Relaxed surfaces of GeOsMo6 (Pm-3)

Miller indices refer to the conventional cell with roughly a = 5.0 Å. A slab's termination, or an adsorbate's site, needn't be the most stable one. Unless it was free, the lattice is the bulk crystal's, which may come from another functional.

A (100) slab (3 Ge, 18 Mo and 3 Os atoms), relaxed in r2SCAN with the first 8 atoms held:
24
Lattice="4.958 0 0 0 4.958 0 0 0 28.2371" pbc="T T F"
Ge 0 0 12.248
Mo 2.479 1.217 12.248
Mo 2.479 3.741 12.248
Mo 0 2.479 13.465
Mo 1.217 0 14.727
Mo 3.741 0 14.727
Os 2.479 2.479 14.727
Mo 0 2.479 15.989
Ge 0 0 7.256
Mo 2.479 1.207 7.546
Mo 2.479 3.751 7.546
Mo 0 2.479 8.269
Mo 1.222 0 9.821
Mo 3.736 0 9.821
Os 2.479 2.479 9.769
Mo 0 2.479 10.916
Ge 0 0 17.178
Mo 2.479 1.24 17.226
Mo 2.479 3.718 17.226
Mo 0 2.479 18.485
Mo 1.255 0 19.61
Mo 3.703 0 19.61
Os 2.479 2.479 19.788
Mo 0 2.479 20.814

A (201) slab (10 Ge, 60 Mo and 10 Os atoms), relaxed in r2SCAN:
80
Lattice="4.958 0 0 0 22.1726 0 0 0 25.6663" pbc="T T F"
Os 2.479 1.124 7.554
Mo 2.479 18.7 8.148
Mo 2.479 7.616 8.157
Ge 0 8.903 8.168
Ge 0 19.931 8.206
Mo 0 0.746 8.419
Mo 0 6.19 8.44
Mo 0 17.245 8.458
Mo 1.236 3.313 8.609
Mo 3.722 3.313 8.609
Mo 0 11.704 8.555
Mo 1.252 14.418 8.606
Mo 3.706 14.418 8.606
Mo 2.479 21.013 8.91
Mo 2.479 9.893 8.973
Os 2.479 5.455 9.415
Os 2.479 16.532 9.424
Mo 2.479 12.175 9.95
Mo 2.479 1.084 10.143
Mo 0 10.518 10.55
Mo 0 21.572 10.474
Mo 0 5.029 10.628
Mo 1.224 7.757 10.612
Mo 3.734 7.757 10.612
Mo 0 16.12 10.637
Mo 1.231 18.844 10.611
Mo 3.727 18.844 10.611
Ge 0 2.218 10.715
Ge 0 13.321 10.69
Mo 2.479 3.299 11.235
Mo 2.479 14.355 11.217
Os 2.479 10.005 11.663
Os 2.479 21.076 11.668
Mo 2.479 5.553 12.278
Mo 2.479 16.626 12.274
Mo 1.223 1.107 12.848
Mo 3.735 1.107 12.848
Ge 0 6.652 12.833
Mo 0 9.404 12.815
Mo 1.223 12.196 12.818
Mo 3.735 12.196 12.818
Ge 0 17.738 12.833
Mo 0 20.529 12.784
Mo 0 3.9 12.852
Mo 0 14.947 12.883
Mo 2.479 7.751 13.388
Mo 2.479 18.85 13.392
Os 2.479 3.299 14.004
Os 2.479 14.4 13.998
Mo 2.479 10.005 14.432
Mo 2.479 21.121 14.449
Mo 0 8.275 15.038
Ge 0 11.085 14.951
Mo 0 19.357 15.029
Ge 0 22.155 14.976
Mo 0 2.785 15.116
Mo 1.224 5.547 15.055
Mo 3.734 5.547 15.055
Mo 1.231 16.633 15.056
Mo 3.727 16.633 15.056
Mo 0 13.905 15.193
Mo 2.479 12.22 15.523
Mo 2.479 1.128 15.716
Os 2.479 18.944 16.242
Os 2.479 7.849 16.252
Mo 2.479 3.411 16.694
Mo 2.479 14.463 16.756
Mo 0 1.6 17.111
Mo 1.236 9.991 17.058
Mo 3.722 9.991 17.058
Mo 1.252 21.058 17.061
Mo 3.706 21.058 17.061
Mo 0 7.114 17.227
Mo 0 12.557 17.247
Mo 0 18.231 17.208
Ge 0 4.4 17.498
Mo 2.479 5.688 17.509
Ge 0 15.545 17.46
Mo 2.479 16.777 17.519
Os 2.479 12.179 18.112

A (210) slab (10 Ge, 60 Mo and 10 Os atoms), relaxed in r2SCAN:
80
Lattice="4.958 0 0 0 22.1726 0 0 0 25.6663" pbc="T T F"
Ge 0 0.03 7.408
Mo 0 4.539 8.014
Mo 0 15.609 8.004
Mo 2.479 0.55 8.257
Os 2.479 3.286 8.413
Mo 2.479 11.803 8.401
Os 2.479 14.418 8.379
Mo 2.479 17.014 8.532
Mo 2.479 5.841 8.559
Mo 1.244 8.936 8.634
Mo 3.714 8.936 8.634
Mo 1.215 20.08 8.559
Mo 3.743 20.08 8.559
Mo 0 2.319 8.927
Mo 0 13.419 9.03
Ge 0 6.704 9.409
Ge 0 17.801 9.363
Mo 0 11.117 9.998
Mo 0 0.025 10.096
Mo 2.479 1.621 10.549
Mo 2.479 7.19 10.586
Os 2.479 10.021 10.609
Mo 2.479 12.755 10.588
Mo 1.224 15.511 10.637
Mo 3.734 15.511 10.637
Mo 2.479 18.25 10.573
Os 2.479 21.08 10.584
Mo 1.223 4.425 10.651
Mo 3.735 4.425 10.651
Mo 0 8.933 11.248
Mo 0 19.977 11.219
Ge 0 2.216 11.693
Ge 0 13.309 11.734
Mo 0 17.736 12.237
Mo 0 6.672 12.261
Mo 2.479 2.761 12.825
Os 2.479 5.543 12.833
Mo 2.479 8.325 12.842
Mo 1.241 11.094 12.833
Mo 3.717 11.094 12.833
Os 2.479 16.629 12.833
Mo 2.479 19.39 12.811
Mo 1.241 22.165 12.833
Mo 3.717 22.165 12.833
Mo 2.479 13.869 12.856
Mo 0 4.414 13.405
Mo 0 15.523 13.429
Ge 0 19.95 13.932
Ge 0 8.87 13.974
Mo 0 2.154 14.419
Mo 0 13.281 14.448
Mo 1.223 6.662 15.015
Mo 3.735 6.662 15.015
Mo 1.224 17.748 15.029
Mo 3.734 17.748 15.029
Os 2.479 1.066 15.058
Mo 2.479 3.897 15.08
Mo 2.479 9.466 15.118
Os 2.479 12.179 15.082
Mo 2.479 15.009 15.093
Mo 2.479 20.504 15.078
Mo 0 11.062 15.57
Mo 0 22.142 15.668
Ge 0 4.382 16.257
Ge 0 15.458 16.304
Mo 0 19.84 16.636
Mo 0 8.767 16.74
Mo 1.244 2.15 17.033
Mo 3.714 2.15 17.033
Mo 2.479 5.245 17.108
Mo 1.215 13.179 17.108
Mo 3.743 13.179 17.108
Mo 2.479 16.245 17.134
Os 2.479 7.8 17.253
Os 2.479 18.841 17.288
Mo 2.479 21.456 17.265
Mo 2.479 10.536 17.409
Mo 0 6.548 17.652
Mo 0 17.65 17.662
Ge 0 11.056 18.258

A (110) slab (6 Ge, 36 Mo and 6 Os atoms), relaxed in r2SCAN:
48
Lattice="4.958 0 0 0 14.0232 0 0 0 25.0974" pbc="T T F"
Mo 1.25 12.265 7.577
Mo 3.708 12.265 7.577
Mo 0 0.954 8.241
Mo 0 8.055 8.335
Mo 2.479 2.427 8.416
Mo 2.479 9.509 8.372
Ge 0 3.557 8.893
Os 2.479 14 8.953
Os 2.479 7.028 9.085
Ge 0 10.508 9.055
Mo 2.479 4.413 9.843
Mo 0 6.225 9.876
Mo 0 13.219 9.94
Mo 2.479 11.332 9.97
Mo 1.233 1.767 10.791
Mo 3.725 1.767 10.791
Mo 1.223 8.766 10.865
Mo 3.735 8.766 10.865
Mo 0 4.367 11.59
Mo 2.479 6.136 11.672
Mo 0 11.376 11.702
Mo 2.479 13.16 11.682
Ge 0 0 12.549
Os 2.479 3.527 12.487
Ge 0 7.012 12.549
Os 2.479 10.496 12.61
Mo 2.479 0.863 13.416
Mo 0 2.647 13.396
Mo 2.479 7.887 13.425
Mo 0 9.656 13.507
Mo 1.223 5.257 14.233
Mo 3.735 5.257 14.233
Mo 1.233 12.256 14.306
Mo 3.725 12.256 14.306
Mo 2.479 2.691 15.127
Mo 0 0.804 15.157
Mo 0 7.799 15.221
Mo 2.479 9.61 15.255
Ge 0 3.516 16.042
Os 2.479 6.995 16.013
Os 2.479 0.023 16.144
Ge 0 10.466 16.204
Mo 2.479 4.514 16.725
Mo 2.479 11.596 16.682
Mo 0 5.968 16.763
Mo 0 13.069 16.857
Mo 1.25 1.758 17.521
Mo 3.708 1.758 17.521

A (211) slab (6 Ge, 36 Mo and 6 Os atoms), relaxed in r2SCAN:
48
Lattice="7.0116 0 0 0 8.5874 0 0 0 25.731" pbc="T T F"
Mo 1.082 2.209 7.571
Mo 5.954 6.566 7.601
Ge 3.405 5.642 7.738
Mo 1.814 7.764 7.833
Os 3.561 1.354 7.946
Mo 5.165 3.454 7.904
Mo 6.299 0.843 8.34
Mo 0.726 5.061 8.292
Mo 2.574 3.601 9.322
Mo 4.453 7.901 9.291
Mo 1.782 0.666 9.846
Mo 5.221 4.967 9.776
Os 0.071 7.172 9.8
Ge 7.004 2.89 9.884
Mo 4.357 2.164 10.376
Mo 2.704 6.458 10.36
Mo 6.141 0.729 11.336
Mo 0.864 5.04 11.319
Os 3.49 4.286 11.841
Ge 3.512 0.001 11.858
Mo 1.756 2.144 11.862
Mo 5.267 6.449 11.871
Mo 6.121 3.624 12.339
Mo 0.889 7.881 12.368
Mo 4.396 2.101 13.392
Mo 2.617 6.431 13.363
Os 0.016 1.439 13.89
Mo 1.75 3.58 13.869
Ge 7.006 5.724 13.873
Mo 5.251 7.863 13.86
Mo 2.641 0.685 14.412
Mo 4.376 4.996 14.395
Mo 6.16 3.561 15.355
Mo 0.801 7.854 15.371
Ge 3.513 2.835 15.847
Mo 1.724 5.059 15.885
Os 3.434 7.14 15.931
Mo 5.296 0.758 15.955
Mo 0.932 2.124 16.409
Mo 6.065 6.411 16.44
Mo 2.78 0.664 17.439
Mo 4.218 4.882 17.391
Mo 5.352 2.271 17.827
Os 6.957 4.371 17.785
Mo 1.692 6.548 17.898
Ge 0.101 0.083 17.993
Mo 4.563 7.746 18.13
Mo 2.423 3.516 18.16
